Relaxed surfaces of Au7Pd8In3 (Cmmm)

Miller indices refer to the conventional cell with roughly a = 12.6 Å, b = 12.3 Å, c = 3.8 Å. A slab's termination, or an adsorbate's site, needn't be the most stable one. Unless it was free, the lattice is the bulk crystal's, which may come from another functional.

A (110) slab (28 Au, 12 In and 32 Pd atoms), relaxed in r2SCAN+rVV10:
72
Lattice="7.6679 0 0 0 8.7737 0 0 0 31.9642" pbc="T T F"
Au 0 0.251 7.43
Pd 0 3.14 7.499
Pd 0 6.189 7.473
Au 1.984 4.732 8.642
Au 5.684 4.732 8.642
In 1.99 1.797 8.698
In 5.678 1.797 8.698
Au 2.051 7.595 8.659
Au 5.617 7.595 8.659
Pd 3.834 0.373 10.09
Pd 3.834 3.264 10.093
Pd 0 0.362 10.18
Pd 0 3.289 10.201
Pd 0 6.191 10.193
Pd 3.834 6.154 10.168
Au 1.928 1.816 11.62
Au 5.74 1.816 11.62
In 1.909 4.755 11.59
In 5.759 4.755 11.59
Au 1.932 7.698 11.575
Au 5.736 7.698 11.575
Pd 0 3.34 13.045
Pd 3.834 3.35 13.018
Pd 0 6.222 13.037
Pd 3.834 6.217 13.036
Pd 0 0.374 13.094
Pd 3.834 0.371 13.104
In 1.917 7.68 14.444
In 5.751 7.68 14.444
Au 1.922 1.932 14.499
Au 5.746 1.932 14.499
Au 1.919 4.799 14.54
Au 5.749 4.799 14.54
Pd 0 6.371 15.943
Pd 3.834 6.372 15.943
Au 0 0.488 15.975
Au 3.834 0.488 15.989
Pd 0 3.377 16.021
Pd 3.834 3.379 16.021
Au 1.915 4.951 17.424
Au 5.753 4.951 17.424
In 1.917 2.069 17.52
In 5.751 2.069 17.52
Au 1.912 7.817 17.465
Au 5.756 7.817 17.465
Pd 0 0.604 18.86
Pd 3.834 0.602 18.87
Pd 0 3.532 18.928
Pd 3.834 3.528 18.927
Pd 0 6.4 18.946
Pd 3.834 6.41 18.919
Au 1.906 7.933 20.344
Au 5.762 7.933 20.344
Au 1.902 2.051 20.389
Au 5.766 2.051 20.389
In 1.925 4.994 20.374
In 5.743 4.994 20.374
Pd 3.834 0.613 21.784
Pd 0 3.596 21.797
Pd 3.834 3.558 21.771
Pd 3.834 6.46 21.763
Pd 0 0.602 21.874
Pd 0 6.485 21.871
Au 1.783 2.155 23.305
Au 5.885 2.155 23.305
Au 1.85 5.017 23.322
Au 5.818 5.017 23.322
In 1.844 7.952 23.266
In 5.824 7.952 23.266
Au 3.834 0.724 24.534
Pd 3.834 3.561 24.491
Pd 3.834 6.61 24.466
